Relaxed crystal structures

Cs2PtCl2F4 (I4/mmm), relaxed in r2SCAN+rVV10:
{"group": "I4/mmm", "cell": {"a": 6.959, "c": 8.066}, "sites": [["Cs", "4d", 0, 0.5, 0.25], ["Pt", "2a", 0, 0, 0], ["Cl", "4e", 0, 0, 0.2869], ["F", "8h", 0.1988, 0.1988, 0]]}

PtAl2I2 (P-3m1), relaxed in r2SCAN+rVV10:
{"group": "P-3m1", "cell": {"a": 4.145, "c": 9.871}, "sites": [["Pt", "1a", 0, 0, 0], ["Al", "2d", "1/3", "2/3", 0.0836], ["I", "2d", "1/3", "2/3", 0.3344]]}

PtAl2Cl2 (P-3m1), relaxed in r2SCAN+rVV10:
{"group": "P-3m1", "cell": {"a": 4.07, "c": 8.73}, "sites": [["Pt", "1a", 0, 0, 0], ["Al", "2d", "1/3", "2/3", 0.1013], ["Cl", "2d", "1/3", "2/3", 0.3401]]}

Li2PtF6 (P-31m), relaxed in r2SCAN+rVV10:
{"group": "P-31m", "cell": {"a": 5.237, "c": 4.276}, "sites": [["Pt", "1a", 0, 0, 0], ["Li", "2c", "1/3", "2/3", 0], ["F", "6k", 0.3229, 0, 0.226]]}

Cu2PtCl6 (C2/m), relaxed in r2SCAN+rVV10:
{"group": "C2/m", "cell": {"a": 7.131, "b": 9.955, "c": 6.692, "beta": 121.4}, "sites": [["Pt", "2a", 0, 0, 0], ["Cu", "4g", 0, 0.3379, 0], ["Cl", "4i", 0.56, 0, 0.2618], ["Cl", "8j", 0.0053, 0.1703, 0.236]]}

Cu2PtCl6 (Pnnm), relaxed in r2SCAN+rVV10:
{"group": "Pnnm", "cell": {"a": 3.773, "b": 10.785, "c": 9.927}, "sites": [["Pt", "2a", 0, 0, 0], ["Cu", "4e", 0, 0, 0.3367], ["Cl", "4g", 0.1865, 0.1296, 0.5], ["Cl", "8h", 0.1785, 0.1297, 0.1711]]}

Cu2PtCl6 (P21/c), relaxed in r2SCAN+rVV10:
{"group": "P2_1/n", "cell": {"a": 3.727, "b": 11.669, "c": 9.799, "beta": 108.59}, "sites": [["Pt", "2a", 0, 0, 0], ["Cu", "4e", 0.0507, -0.0083, 0.3406], ["Cl", "4e", 0.2031, 0.1208, 0.5242], ["Cl", "4e", 0.3146, 0.1028, 0.2029], ["Cl", "4e", 0.0715, 0.1371, 0.8429]]}

Cu2PtCl4F2 (C2/m), relaxed in r2SCAN+rVV10:
{"group": "C2/m", "cell": {"a": 6.801, "b": 9.487, "c": 6.729, "beta": 123}, "sites": [["Pt", "2a", 0, 0, 0], ["Cu", "4g", 0, 0.3474, 0], ["F", "4i", 0.5505, 0, 0.206], ["Cl", "8j", 0.0219, 0.1764, 0.2455]]}

Cu2PtCl6 (C2/m), relaxed in r2SCAN+rVV10:
{"group": "C2/m", "cell": {"a": 21.747, "b": 3.324, "c": 6.756, "beta": 122.5}, "sites": [["Pt", "2a", 0, 0, 0], ["Cu", "4i", 0.3248, 0, -0.0105], ["Cl", "4i", 0.498, 0, 0.2326], ["Cl", "4i", 0.8366, 0, 0.2397], ["Cl", "4i", 0.8167, 0, 0.7495]]}

Cu2PtCl6 (C2/m), relaxed in r2SCAN+rVV10:
{"group": "C2/m", "cell": {"a": 6.745, "b": 3.341, "c": 17.595, "beta": 99.27}, "sites": [["Pt", "2a", 0, 0, 0], ["Cu", "4i", 0.6975, 0, 0.3374], ["Cl", "4i", 0.539, 0, 0.0915], ["Cl", "4i", 0.111, 0, 0.4146], ["Cl", "4i", 0.2811, 0, 0.2594]]}
